Relaxed crystal structures

SrBCF (Cmce), relaxed in r2SCAN:
{"group": "Cmce", "cell": {"a": 14.199, "b": 5.464, "c": 5.464}, "sites": [["Sr", "8d", 0.1442, 0, 0], ["F", "8e", 0.25, 0.248, 0.25], ["B", "8f", 0, 0.3601, 0.8601], ["C", "8f", 0, 0.1577, 0.6577]]}

SrBCBr (Cmce), relaxed in r2SCAN:
{"group": "Cmce", "cell": {"a": 20.29, "b": 5.432, "c": 5.432}, "sites": [["Sr", "8d", 0.1013, 0, 0], ["Br", "8d", 0.3239, 0, 0], ["B", "8f", 0, 0.3602, 0.8603], ["C", "8f", 0, 0.1587, 0.6587]]}

BaSrHg2O4 (R-3m), relaxed in r2SCAN:
{"group": "R-3m", "cell": {"a": 3.971, "c": 38.594}, "sites": [["Sr", "3a", 0, 0, 0], ["Ba", "3b", 0, 0, 0.5], ["Hg", "6c", 0, 0, 0.2526], ["O", "6c", 0, 0, 0.3035], ["O", "6c", 0, 0, 0.2017]]}

SrHgO2 (P63/mmc), relaxed in r2SCAN:
{"group": "P6_3/mmc", "cell": {"a": 3.834, "c": 12.706}, "sites": [["Sr", "2a", 0, 0, 0], ["Hg", "2c", "1/3", "2/3", 0.25], ["O", "4f", "1/3", "2/3", 0.0954]]}

Sr4Hg3O7 (R-3m), relaxed in r2SCAN:
{"group": "R-3m", "cell": {"a": 3.792, "c": 66.208}, "sites": [["O", "3a", 0, 0, 0], ["Hg", "3b", 0, 0, 0.5], ["Sr", "6c", 0, 0, 0.3554], ["O", "6c", 0, 0, 0.2928], ["Hg", "6c", 0, 0, 0.2632], ["O", "6c", 0, 0, 0.2335], ["Sr", "6c", 0, 0, 0.1184], ["O", "6c", 0, 0, 0.4703]]}

Ba2Sr2Hg3O7 (R-3m), relaxed in r2SCAN:
{"group": "R-3m", "cell": {"a": 3.922, "c": 67.311}, "sites": [["O", "3a", 0, 0, 0], ["Hg", "3b", 0, 0, 0.5], ["Ba", "6c", 0, 0, 0.3572], ["O", "6c", 0, 0, 0.2891], ["Hg", "6c", 0, 0, 0.2599], ["O", "6c", 0, 0, 0.2307], ["Sr", "6c", 0, 0, 0.12], ["O", "6c", 0, 0, 0.4708]]}

SrBC2Br (P21), relaxed in r2SCAN:
{"group": "P2_1", "cell": {"a": 7.92, "b": 4.538, "c": 9.491, "beta": 101.91}, "sites": [["Sr", "2a", 0.0749, 0, 0.2606], ["Sr", "2a", 0.5537, 0, 0.2597], ["Br", "2a", 0.842, 0.5008, 0.3633], ["Br", "2a", 0.3436, 0.4953, 0.386], ["B", "2a", 0.9129, 0.1472, -0.0153], ["B", "2a", 0.5796, 0.1472, -0.0153], ["C", "2a", 0.2545, 0.1472, 0.0181], ["C", "2a", 0.2572, 0.83, 0.0294], ["C", "2a", 0.0914, 0.3071, 0.0093], ["C", "2a", 0.4132, 0.3071, 0.0094]]}

SrBC2I (P21), relaxed in r2SCAN:
{"group": "P2_1", "cell": {"a": 7.978, "b": 4.545, "c": 11.049, "beta": 100.13}, "sites": [["Sr", "2a", 0.0662, 0.0001, 0.2209], ["Sr", "2a", 0.5411, 0, 0.2216], ["I", "2a", 0.834, 0.5013, 0.3424], ["I", "2a", 0.3384, 0.4979, 0.3686], ["B", "2a", 0.9135, 0.1408, -0.013], ["B", "2a", 0.5802, 0.1409, -0.0129], ["C", "2a", 0.2534, 0.1409, 0.014], ["C", "2a", 0.2557, 0.8234, 0.0235], ["C", "2a", 0.0911, 0.3008, 0.0072], ["C", "2a", 0.4124, 0.3008, 0.0072]]}
